Relaxed crystal structures

Eu4N2HCl (R-3m), relaxed in r2SCAN:
{"group": "R-3m", "cell": {"a": 3.679, "c": 39.099}, "sites": [["Eu", "6c", 0, 0, 0.1112], ["Eu", "6c", 0, 0, 0.375], ["N", "6c", 0, 0, 0.2557], ["H", "3a", 0, 0, 0], ["Cl", "3b", 0, 0, 0.5]]}

Eu2HClF2 (P-3m1), relaxed in r2SCAN:
{"group": "P-3m1", "cell": {"a": 4.181, "c": 6.869}, "sites": [["Eu", "2d", "1/3", "2/3", 0.2985], ["F", "2d", "1/3", "2/3", 0.6676], ["H", "1b", 0, 0, 0.5], ["Cl", "1a", 0, 0, 0]]}

Eu2(OH)F3 (Pmn21), relaxed in r2SCAN:
{"group": "Pmn2_1", "cell": {"a": 3.836, "b": 6.416, "c": 7.403}, "sites": [["Eu", "2a", 0, 1.0004, 0.113], ["Eu", "2a", 0, 0.5146, 0.383], ["F", "2a", 0, 0.1171, 0.4254], ["F", "2a", 0, 0.6159, 0.0597], ["O", "2a", 0, 0.725, 0.6689], ["H", "2a", 0, 0.7676, 0.7935], ["F", "2a", 0, 0.2135, 0.8292]]}

EuHF (Pnma), relaxed in r2SCAN:
{"group": "Pnma", "cell": {"a": 6.373, "b": 3.802, "c": 7.315}, "sites": [["Eu", "4c", 0.2476, 0.25, 0.1142], ["F", "4c", 0.3626, 0.25, 0.4299], ["H", "4c", 0.9705, 0.25, 0.6659]]}
